Relaxed crystal structures

SrNi2Ge2 (I4/mmm), no spin, relaxed in r2SCAN:
{"group": "I4/mmm", "cell": {"a": 4.155, "c": 10.313}, "sites": [["Sr", "2a", 0, 0, 0], ["Ni", "4d", 0, 0.5, 0.25], ["Ge", "4e", 0, 0, 0.3573]]}
